Relaxed structures from a DFT study of Ni on N's site in free-standing monolayer h-BN

They can include metastable forms and reference structures, such as a clean host or a free molecule. Learned potentials proposed many of the starting structures, and made any amorphous part.

A slab (B81N80Ni, charge -1), relaxed in HSE06:
162
Lattice="22.4557 0 0 -11.2278 19.4472 0 0 0 16" pbc="T T F"
Ni 0.001 1.44 7.082
B 0 0.072 8.403
B -1.187 2.125 8.397
B 1.187 2.125 8.399
N 2.476 1.431 8.625
N 19.98 1.431 8.623
N -1.229 3.589 8.625
N 1.23 3.589 8.627
N -9.982 18.749 8.628
N 9.982 18.749 8.628
B 2.491 0.003 8.675
B 19.965 0.003 8.675
B 3.711 2.149 8.711
B 18.745 2.149 8.708
N 3.731 3.595 8.719
N 18.724 3.595 8.715
B -2.468 4.299 8.709
B 0 4.316 8.675
B 2.468 4.299 8.713
N 11.228 16.579 8.723
B -9.986 17.321 8.714
B 9.986 17.321 8.715
B 4.983 -0.001 8.797
B 17.473 -0.001 8.797
N 4.979 1.438 8.781
N 7.48 1.439 8.838
N 14.976 1.439 8.837
N 17.477 1.438 8.779
B 6.222 2.156 8.806
B 8.726 2.158 8.844
B 13.73 2.158 8.843
B 16.234 2.156 8.804
N 6.23 3.598 8.798
N 8.729 3.6 8.833
N 11.228 3.6 8.842
N 13.727 3.6 8.831
N 16.226 3.598 8.794
B 4.972 4.311 8.772
B 7.475 4.317 8.818
B 9.977 4.319 8.836
B 12.479 4.319 8.834
B 14.98 4.317 8.813
B 17.484 4.311 8.767
N -2.487 5.753 8.781
N 0 5.765 8.771
N 2.487 5.753 8.786
N 4.984 5.757 8.801
N 7.481 5.76 8.821
N 9.979 5.761 8.831
N 12.477 5.761 8.829
N 14.975 5.76 8.816
N 17.472 5.757 8.795
B -3.73 6.471 8.805
B -1.243 6.476 8.799
B 1.243 6.476 8.801
B 3.73 6.471 8.811
B 6.228 6.476 8.821
B 8.728 6.48 8.829
B 11.228 6.481 8.831
B 13.728 6.48 8.825
B 16.227 6.476 8.814
N -3.739 7.919 8.839
N -1.247 7.923 8.846
N 1.247 7.923 8.849
N 3.739 7.918 8.845
N 6.235 7.92 8.839
N 8.731 7.922 8.835
N 11.228 7.923 8.831
N 13.725 7.922 8.83
N 16.221 7.921 8.832
B -4.985 8.639 8.845
B 7.481 8.642 8.842
B 9.979 8.644 8.834
B 12.477 8.644 8.832
B 14.974 8.642 8.836
N 9.98 10.086 8.836
N 12.476 10.086 8.833
N 14.971 10.084 8.845
B 8.732 10.808 8.842
B 11.228 10.809 8.831
B 13.724 10.808 8.838
N 8.733 12.249 8.841
N 11.228 12.249 8.824
N 13.722 12.248 8.837
B -7.486 12.972 8.847
B 9.981 12.976 8.823
B 12.475 12.976 8.821
N -7.487 14.411 8.841
N 7.487 14.411 8.846
N 9.981 14.414 8.803
N 12.475 14.414 8.802
B -8.736 15.142 8.809
B 8.737 15.142 8.812
B 11.228 15.147 8.775
N -8.736 16.578 8.784
N -6.237 16.566 8.844
N 6.237 16.567 8.847
N 8.736 16.578 8.786
B -7.488 17.293 8.798
B 7.488 17.294 8.801
N -7.482 18.725 8.768
N -4.99 18.726 8.842
N 4.99 18.726 8.844
N 7.482 18.725 8.769
B 7.481 -0.001 8.854
B 9.979 0 8.877
B 12.477 0 8.877
B 14.975 -0.001 8.854
N 9.979 1.44 8.861
N 12.477 1.44 8.86
B 11.228 2.159 8.855
B -2.492 8.639 8.856
B 0 8.64 8.862
B 2.492 8.639 8.861
B 4.985 8.638 8.852
N -4.989 10.082 8.863
N -2.495 10.084 8.881
N 0 10.084 8.89
N 2.495 10.083 8.886
N 4.989 10.082 8.87
N 7.485 10.084 8.851
B -6.236 10.805 8.857
B -3.741 10.803 8.879
B -1.247 10.802 8.894
B 1.247 10.802 8.897
B 3.742 10.803 8.885
B 6.236 10.805 8.864
N -6.238 12.246 8.864
N -3.742 12.244 8.891
N -1.247 12.245 8.909
N 1.248 12.245 8.911
N 3.743 12.245 8.897
N 6.238 12.246 8.87
B -4.99 12.966 8.879
B -2.495 12.965 8.903
B 0 12.964 8.914
B 2.495 12.965 8.907
B 4.991 12.966 8.885
B 7.487 12.972 8.852
N -4.99 14.406 8.88
N -2.495 14.405 8.907
N 0 14.405 8.918
N 2.495 14.405 8.911
N 4.99 14.406 8.885
B -6.239 15.13 8.856
B -3.744 15.127 8.892
B -1.248 15.126 8.912
B 1.248 15.126 8.913
B 3.744 15.127 8.896
B 6.24 15.13 8.86
N -3.742 16.566 8.885
N -1.247 16.566 8.906
N 1.247 16.566 8.908
N 3.742 16.566 8.888
B -4.993 17.288 8.858
B -2.496 17.287 8.891
B 0 17.287 8.902
B 2.497 17.287 8.893
B 4.993 17.288 8.861
N -2.495 18.727 8.878
N 0 18.727 8.889
N 2.495 18.727 8.879

A slab (B81N80Ni, charge -2, net moment 1 μB), relaxed in r2SCAN+rVV10:
162
Lattice="22.4948 0 0 -11.2474 19.4811 0 0 0 16" pbc="T T F"
Ni 0 1.442 7.086
B 0 0.048 8.365
B -1.209 2.14 8.362
B 1.211 2.142 8.356
B 19.998 0.001 8.65
N 2.488 1.434 8.597
N 20.007 1.434 8.598
N -1.235 3.601 8.602
N 1.237 3.602 8.598
N -9.996 18.775 8.603
N 9.996 18.775 8.6
B 2.497 0.002 8.651
B 3.724 2.154 8.69
B 18.771 2.154 8.691
N 3.741 3.603 8.7
N 18.754 3.602 8.703
B -2.477 4.311 8.694
B 0 4.325 8.651
B 2.478 4.312 8.691
N 11.248 16.605 8.705
B -10.002 17.345 8.695
B 10.002 17.344 8.693
B 4.993 -0.001 8.786
B 17.502 -0.001 8.786
N 4.991 1.44 8.77
N 7.494 1.442 8.839
N 15.001 1.442 8.839
N 17.504 1.44 8.77
B 6.236 2.16 8.802
B 16.259 2.16 8.802
N 6.243 3.605 8.795
N 8.745 3.606 8.842
N 13.75 3.606 8.843
N 16.252 3.605 8.796
B 4.984 4.32 8.762
B 7.49 4.325 8.822
B 9.995 4.327 8.849
B 12.5 4.327 8.849
B 15.005 4.325 8.823
B 17.511 4.32 8.765
N -2.493 5.766 8.772
N 0 5.776 8.755
N 2.493 5.766 8.77
N 4.994 5.768 8.795
N 7.495 5.77 8.828
N 9.997 5.771 8.846
N 12.499 5.771 8.847
N 15 5.77 8.829
N 17.502 5.768 8.798
B -3.738 6.484 8.804
B -1.245 6.489 8.788
B 1.246 6.489 8.787
B 3.739 6.485 8.802
B 6.241 6.489 8.822
B 8.744 6.492 8.841
B 11.248 6.492 8.848
B 13.751 6.491 8.842
B 16.254 6.489 8.824
N -3.746 7.933 8.841
N -1.249 7.938 8.839
N 1.249 7.938 8.838
N 3.746 7.934 8.84
N 6.246 7.935 8.843
N 8.747 7.936 8.847
N 11.248 7.937 8.849
N 13.748 7.936 8.848
N 16.249 7.935 8.844
B 7.495 8.657 8.849
B 9.997 8.659 8.848
B 12.499 8.659 8.849
N 9.998 10.103 8.848
N 12.498 10.103 8.848
B 8.748 10.826 8.85
B 11.248 10.827 8.843
N 8.749 12.269 8.844
N 11.248 12.27 8.83
N 13.747 12.269 8.845
B 9.998 12.997 8.824
B 12.497 12.997 8.825
N -7.499 14.435 8.842
N 7.5 14.435 8.84
N 9.999 14.437 8.798
N 12.497 14.437 8.799
B -8.751 15.166 8.805
B 8.751 15.165 8.803
B 11.248 15.17 8.766
N -8.75 16.604 8.773
N -6.247 16.595 8.839
N 6.247 16.595 8.837
N 8.75 16.604 8.771
B -7.5 17.323 8.788
B 7.5 17.322 8.786
N -7.495 18.758 8.755
N -4.998 18.759 8.838
N 4.998 18.758 8.837
N 7.495 18.758 8.753
B 7.495 -0.001 8.853
B 9.997 -0.001 8.88
B 12.499 -0.001 8.88
B 15.001 -0.001 8.852
N 9.997 1.443 8.868
N 12.499 1.443 8.868
B 8.743 2.163 8.85
B 11.248 2.163 8.865
B 13.752 2.162 8.85
N 11.248 3.607 8.856
B -4.994 8.654 8.852
B -2.496 8.655 8.854
B 0 8.656 8.854
B 2.497 8.655 8.853
B 4.995 8.655 8.851
B 15 8.657 8.85
N -4.998 10.1 8.87
N -2.499 10.101 8.881
N 0 10.102 8.884
N 2.499 10.101 8.88
N 4.998 10.1 8.869
N 7.498 10.102 8.857
N 14.997 10.102 8.858
B -6.247 10.824 8.867
B -3.748 10.822 8.882
B -1.249 10.822 8.891
B 1.25 10.822 8.891
B 3.748 10.822 8.881
B 6.248 10.823 8.866
B 13.748 10.826 8.851
N -6.249 12.267 8.87
N -3.749 12.266 8.893
N -1.249 12.266 8.906
N 1.25 12.266 8.905
N 3.749 12.266 8.892
N 6.249 12.267 8.869
B -7.499 12.993 8.853
B -4.999 12.989 8.882
B -2.499 12.987 8.902
B 0 12.987 8.909
B 2.5 12.987 8.902
B 4.999 12.989 8.881
B 7.499 12.993 8.851
N -4.998 14.431 8.881
N -2.499 14.43 8.905
N 0 14.43 8.914
N 2.499 14.43 8.905
N 4.999 14.431 8.879
B -6.25 15.156 8.855
B -3.75 15.153 8.891
B -1.25 15.152 8.909
B 1.25 15.152 8.909
B 3.75 15.153 8.89
B 6.25 15.156 8.853
N -3.748 16.595 8.884
N -1.249 16.595 8.905
N 1.25 16.595 8.904
N 3.748 16.594 8.882
B -5.001 17.318 8.854
B -2.5 17.317 8.89
B 0 17.317 8.901
B 2.501 17.317 8.889
B 5.001 17.318 8.853
N -2.499 18.759 8.879
N 0 18.759 8.891
N 2.5 18.759 8.879

A slab (B81N80Ni, charge +1), relaxed in rev-vdW-DF2:
162
Lattice="22.5838 0 0 -11.2919 19.5581 0 0 0 16" pbc="T T F"
Ni 0.003 1.45 7.149
B 1.36 2.233 8.228
B 21.225 2.234 8.222
B 11.293 19.438 8.223
N 2.528 1.448 8.431
N 20.056 1.448 8.419
N -1.263 3.639 8.422
N 1.264 3.639 8.428
N -10.027 18.818 8.426
N 10.027 18.818 8.419
B 0 4.369 8.476
B -8.763 19.547 8.481
B 8.763 19.547 8.469
B 3.792 2.182 8.593
B 18.792 2.182 8.578
N 3.77 3.625 8.632
N 18.814 3.625 8.619
B 2.531 4.366 8.589
B 20.053 4.366 8.58
N 0 5.794 8.616
N 11.292 16.654 8.62
B 10.031 17.356 8.578
B 12.553 17.356 8.584
N -7.529 18.834 8.624
N 7.528 18.834 8.609
B 5.028 0 8.69
B 17.556 0 8.673
N 5.024 1.45 8.687
N 17.559 1.45 8.669
B 16.3 2.177 8.742
B 5.031 4.353 8.731
B 17.553 4.353 8.718
N -2.513 5.8 8.672
N 2.513 5.8 8.679
B -1.259 6.527 8.677
B 1.259 6.527 8.68
B 3.773 6.527 8.749
B 18.811 6.527 8.743
N -1.255 7.966 8.743
N 1.255 7.966 8.744
B 8.78 15.201 8.738
B 11.292 15.198 8.718
B 13.803 15.201 8.748
N -8.781 16.655 8.678
N 6.275 16.661 8.738
N 8.781 16.655 8.667
B -7.524 17.377 8.686
B 7.523 17.377 8.671
N 5.02 18.835 8.741
B 7.532 0.001 8.795
B 10.038 0.001 8.833
B 12.546 0.001 8.827
B 15.052 0.001 8.78
N 7.529 1.45 8.8
N 10.038 1.45 8.84
N 12.546 1.45 8.834
N 15.054 1.45 8.786
B 6.284 2.177 8.759
B 8.787 2.175 8.829
B 11.292 2.175 8.844
B 13.797 2.175 8.818
N 6.276 3.623 8.774
N 8.784 3.623 8.836
N 11.292 3.623 8.849
N 13.8 3.623 8.827
N 16.308 3.623 8.759
B 7.534 4.35 8.817
B 10.039 4.348 8.848
B 12.545 4.348 8.843
B 15.05 4.35 8.805
N 5.021 5.796 8.769
N 7.529 5.796 8.828
N 12.546 5.796 8.847
N 15.054 5.796 8.82
N 17.562 5.796 8.759
B 6.279 6.523 8.812
B 8.785 6.521 8.844
B 13.798 6.521 8.84
B 16.305 6.523 8.805
N -3.766 7.969 8.785
N 3.766 7.969 8.787
N 6.275 7.969 8.827
N 8.783 7.968 8.846
N 13.8 7.968 8.845
N 16.309 7.969 8.825
B -2.512 8.695 8.78
B 0 8.695 8.76
B 2.512 8.695 8.78
B 5.022 8.695 8.816
B 7.531 8.693 8.84
B 10.038 8.692 8.848
B 12.546 8.692 8.849
B 15.053 8.693 8.841
B 17.561 8.695 8.816
N -5.02 10.141 8.831
N -2.51 10.14 8.807
N 0 10.139 8.792
N 2.51 10.14 8.804
N 5.019 10.141 8.826
N 7.529 10.141 8.839
N 10.037 10.141 8.843
N 12.546 10.141 8.845
N 15.055 10.141 8.844
B -6.275 10.865 8.838
B -3.765 10.866 8.823
B -1.255 10.866 8.806
B 1.255 10.867 8.803
B 3.765 10.866 8.818
B 6.275 10.865 8.831
B 8.783 10.863 8.836
B 11.292 10.862 8.837
B 13.8 10.863 8.841
N -6.274 12.314 8.833
N -3.765 12.314 8.828
N -1.255 12.314 8.816
N 1.255 12.314 8.813
N 3.765 12.314 8.819
N 6.274 12.314 8.823
N 8.783 12.313 8.819
N 11.292 12.313 8.818
N 13.801 12.313 8.826
B -5.019 13.037 8.827
B -2.51 13.039 8.822
B 0 13.039 8.816
B 2.51 13.039 8.816
B 5.019 13.037 8.816
B 7.528 13.034 8.81
B 10.037 13.032 8.801
B 12.547 13.032 8.805
B 15.056 13.034 8.82
N -7.528 14.486 8.791
N -5.02 14.488 8.814
N -2.51 14.488 8.821
N 0 14.488 8.819
N 2.51 14.488 8.813
N 5.02 14.488 8.801
N 7.528 14.485 8.779
N 10.037 14.484 8.756
N 12.546 14.484 8.761
B -6.272 15.208 8.789
B -3.764 15.211 8.814
B -1.255 15.212 8.821
B 1.255 15.212 8.817
B 3.764 15.211 8.803
B 6.272 15.208 8.775
N -6.275 16.661 8.754
N -3.766 16.662 8.805
N -1.255 16.661 8.823
N 1.255 16.661 8.818
N 3.766 16.662 8.792
B -5.016 17.384 8.773
B -2.508 17.385 8.817
B 0 17.385 8.825
B 2.508 17.385 8.807
B 5.016 17.384 8.757
N -5.02 18.835 8.757
N -2.51 18.835 8.819
N 0 18.835 8.832
N 2.51 18.835 8.809
N 10.038 5.796 8.85
B 11.292 6.52 8.851
N 11.292 7.968 8.851

A slab (B81N80Ni, net moment 1 μB), relaxed in rev-vdW-DF2:
162
Lattice="22.5838 0 0 -11.2919 19.5581 0 0 0 16" pbc="T T F"
Ni 0.001 1.449 7.12
B 1.289 2.194 8.291
B 21.295 2.193 8.289
B 11.292 19.519 8.29
N 2.512 1.444 8.508
N 20.071 1.444 8.504
N -1.252 3.627 8.509
N 1.252 3.627 8.512
N -10.032 18.834 8.509
N 10.032 18.833 8.506
B 3.765 2.172 8.627
B 18.819 2.172 8.62
N 18.821 3.621 8.647
B -2.509 4.348 8.628
B 2.509 4.348 8.634
B 0 4.354 8.563
B -10.036 17.384 8.627
B 10.036 17.384 8.626
B -8.776 19.554 8.557
B 8.776 19.554 8.552
B 5.02 -0.001 8.715
B 17.564 -0.001 8.711
N 5.017 1.448 8.705
N 17.566 1.448 8.699
N 3.763 3.621 8.654
B 5.017 4.345 8.735
B 17.567 4.345 8.727
N -2.508 5.794 8.716
N 0 5.796 8.685
N 2.508 5.794 8.722
B -1.255 6.52 8.733
B 1.255 6.52 8.736
B 11.292 15.214 8.733
N -8.783 16.662 8.708
N 8.783 16.662 8.709
N 11.292 16.662 8.651
B -7.527 17.384 8.717
B 7.527 17.384 8.717
N -7.527 18.833 8.671
N 7.527 18.833 8.667
B 7.528 0 8.797
B 10.037 0 8.836
B 12.547 0 8.836
B 15.056 0 8.796
N 7.527 1.449 8.794
N 10.037 1.449 8.835
N 12.547 1.449 8.834
N 15.057 1.449 8.791
B 6.272 2.173 8.757
B 8.782 2.173 8.82
B 11.292 2.173 8.839
B 13.802 2.173 8.817
B 16.312 2.173 8.751
N 6.272 3.621 8.768
N 8.782 3.622 8.828
N 11.292 3.622 8.846
N 13.802 3.622 8.824
N 16.312 3.621 8.76
B 7.527 4.346 8.81
B 10.037 4.346 8.846
B 12.547 4.346 8.843
B 15.057 4.346 8.804
N 5.017 5.794 8.778
N 7.527 5.794 8.829
N 15.057 5.794 8.823
N 17.566 5.794 8.77
B -3.763 6.518 8.769
B 3.763 6.518 8.776
B 6.272 6.518 8.819
B 13.802 6.519 8.848
B 16.312 6.518 8.812
N -3.763 7.966 8.815
N -1.255 7.967 8.797
N 1.255 7.967 8.8
N 3.763 7.966 8.821
N 6.273 7.967 8.844
N 16.311 7.967 8.839
B -5.018 8.691 8.839
B -2.509 8.692 8.824
B 0 8.692 8.818
B 2.509 8.692 8.828
B 5.018 8.691 8.844
N 8.783 12.315 8.842
N 11.292 12.316 8.832
N 13.801 12.315 8.838
B -7.528 13.04 8.833
B 7.528 13.04 8.838
B 10.037 13.04 8.817
B 12.546 13.04 8.815
N -7.529 14.489 8.803
N -5.019 14.488 8.838
N 5.019 14.488 8.846
N 7.529 14.489 8.81
N 10.038 14.489 8.773
N 12.546 14.489 8.771
B -8.783 15.213 8.762
B -6.273 15.212 8.805
B -3.764 15.212 8.844
B 6.274 15.212 8.812
B 8.783 15.213 8.765
N -6.273 16.661 8.774
N -3.764 16.661 8.826
N 3.764 16.661 8.832
N 6.274 16.661 8.778
B -5.019 17.385 8.79
B -2.51 17.385 8.837
B 2.51 17.385 8.84
B 5.019 17.385 8.793
N -5.019 18.834 8.77
N -2.51 18.834 8.826
N 0 18.834 8.846
N 2.51 18.834 8.827
N 5.019 18.834 8.77
N 10.037 5.795 8.857
N 12.547 5.795 8.855
B 8.782 6.519 8.852
B 11.292 6.519 8.863
N 8.782 7.968 8.863
N 11.292 7.968 8.87
N 13.802 7.968 8.861
B 7.527 8.692 8.859
B 10.037 8.693 8.868
B 12.547 8.692 8.867
B 15.056 8.692 8.856
N -5.019 10.14 8.858
N -2.509 10.14 8.855
N 0 10.14 8.856
N 2.509 10.14 8.859
N 5.019 10.14 8.862
N 7.528 10.141 8.863
N 10.037 10.142 8.864
N 12.547 10.142 8.864
N 15.056 10.141 8.861
B -6.273 10.865 8.859
B -3.764 10.865 8.861
B -1.255 10.865 8.864
B 1.255 10.865 8.867
B 3.764 10.865 8.866
B 6.273 10.866 8.863
B 8.783 10.866 8.859
B 11.292 10.866 8.856
B 13.801 10.866 8.857
N -6.274 12.315 8.852
N -3.764 12.314 8.867
N -1.255 12.314 8.877
N 1.255 12.314 8.88
N 3.764 12.314 8.873
N 6.274 12.315 8.859
B -5.019 13.039 8.853
B -2.509 13.038 8.871
B 0 13.038 8.88
B 2.51 13.038 8.877
B 5.019 13.039 8.861
N -2.51 14.487 8.865
N 0 14.487 8.878
N 2.51 14.487 8.871
B -1.255 15.212 8.868
B 1.255 15.212 8.871
B 3.764 15.212 8.851
N -1.255 16.661 8.857
N 1.255 16.661 8.86
B 0 17.385 8.855

A slab (B81N80Ni, charge -1), relaxed in rev-vdW-DF2:
162
Lattice="22.5838 0 0 -11.2919 19.5581 0 0 0 16" pbc="T T F"
Ni 0 1.449 7.074
B 0 0.059 8.383
B -1.204 2.144 8.382
B 1.204 2.144 8.382
N 2.494 1.44 8.609
N 20.09 1.44 8.609
N -1.239 3.613 8.61
N 1.239 3.613 8.609
N -10.037 18.852 8.608
N 10.037 18.852 8.608
B 2.506 0.002 8.659
B 20.078 0.002 8.658
B 3.735 2.162 8.701
B 18.849 2.162 8.701
N 3.754 3.616 8.711
N 18.83 3.616 8.713
B -2.485 4.327 8.702
B 0 4.343 8.659
B 2.485 4.327 8.7
N 11.292 16.672 8.708
B -10.042 17.416 8.698
B 10.042 17.416 8.697
B 5.012 -0.001 8.793
B 17.572 -0.001 8.791
N 5.009 1.446 8.779
N 17.575 1.446 8.778
B 6.258 2.168 8.817
B 16.325 2.168 8.817
N 6.266 3.619 8.815
N 16.317 3.619 8.816
B 5.002 4.336 8.778
B 17.582 4.337 8.781
N -2.502 5.788 8.779
N 0 5.799 8.756
N 2.502 5.788 8.775
N 5.012 5.791 8.812
N 17.571 5.79 8.817
B -3.752 6.509 8.818
B -1.25 6.514 8.792
B 1.25 6.514 8.79
B 3.752 6.509 8.813
B 6.264 6.514 8.847
N -1.254 7.969 8.845
N 1.254 7.969 8.843
B 10.038 13.049 8.842
B 12.546 13.049 8.845
N 7.529 14.492 8.847
N 10.038 14.495 8.808
N 12.546 14.495 8.81
B -8.786 15.227 8.813
B 8.786 15.227 8.809
B 11.292 15.231 8.773
N -8.785 16.671 8.775
N -6.272 16.661 8.845
N 6.272 16.661 8.839
N 8.785 16.671 8.772
B -7.53 17.391 8.791
B 7.53 17.391 8.788
N -7.524 18.832 8.757
N -5.018 18.833 8.847
N 5.018 18.832 8.843
N 7.524 18.832 8.755
B 7.523 -0.001 8.868
B 10.036 -0.001 8.902
B 12.548 -0.001 8.901
B 15.06 -0.001 8.865
N 7.523 1.448 8.858
N 10.036 1.448 8.895
N 12.548 1.448 8.894
N 15.061 1.447 8.857
B 8.776 2.171 8.877
B 11.292 2.171 8.895
B 13.808 2.171 8.876
N 8.779 3.62 8.874
N 11.292 3.621 8.892
N 13.805 3.62 8.874
B 7.518 4.341 8.85
B 10.034 4.344 8.886
B 12.55 4.344 8.886
B 15.065 4.341 8.852
N 7.524 5.793 8.859
N 10.036 5.794 8.888
N 12.548 5.794 8.889
N 15.06 5.793 8.863
B 8.778 6.517 8.879
B 11.292 6.518 8.891
B 13.806 6.517 8.882
B 16.32 6.513 8.852
N -3.76 7.964 8.857
N 3.76 7.964 8.851
N 6.27 7.966 8.868
N 8.781 7.967 8.885
N 11.292 7.968 8.893
N 13.803 7.967 8.89
N 16.314 7.966 8.875
B -5.013 8.688 8.877
B -2.506 8.689 8.866
B 0 8.69 8.86
B 2.506 8.689 8.861
B 5.013 8.688 8.869
B 7.524 8.691 8.88
B 10.036 8.693 8.888
B 12.548 8.693 8.891
B 15.06 8.691 8.887
N -5.017 10.14 8.895
N -2.509 10.141 8.895
N 0 10.142 8.892
N 2.509 10.141 8.889
N 5.017 10.14 8.886
N 7.527 10.142 8.884
N 10.037 10.143 8.883
N 12.547 10.143 8.886
N 15.057 10.142 8.892
B -6.272 10.866 8.894
B -3.763 10.865 8.901
B -1.254 10.864 8.902
B 1.254 10.864 8.899
B 3.763 10.865 8.893
B 6.272 10.866 8.885
B 8.782 10.87 8.878
B 11.292 10.871 8.875
B 13.802 10.87 8.884
N -6.274 12.316 8.893
N -3.764 12.314 8.911
N -1.254 12.315 8.918
N 1.255 12.315 8.915
N 3.764 12.314 8.903
N 6.273 12.316 8.884
N 8.783 12.318 8.864
N 11.292 12.319 8.854
N 13.801 12.318 8.87
B -7.529 13.046 8.873
B -5.019 13.04 8.9
B -2.509 13.039 8.917
B 0 13.038 8.92
B 2.509 13.039 8.911
B 5.019 13.04 8.891
B 7.529 13.045 8.865
N -7.529 14.493 8.854
N -5.018 14.488 8.894
N -2.509 14.487 8.919
N 0 14.487 8.926
N 2.509 14.487 8.914
N 5.018 14.488 8.886
B -6.275 15.216 8.865
B -3.765 15.213 8.904
B -1.255 15.212 8.923
B 1.255 15.212 8.92
B 3.765 15.213 8.897
B 6.275 15.216 8.858
N -3.763 16.66 8.896
N -1.254 16.66 8.92
N 1.254 16.66 8.918
N 3.763 16.66 8.89
B -5.021 17.386 8.863
B -2.511 17.385 8.905
B 0 17.385 8.918
B 2.511 17.385 8.901
B 5.021 17.386 8.858
N -2.51 18.833 8.897
N 0 18.834 8.912
N 2.509 18.833 8.894
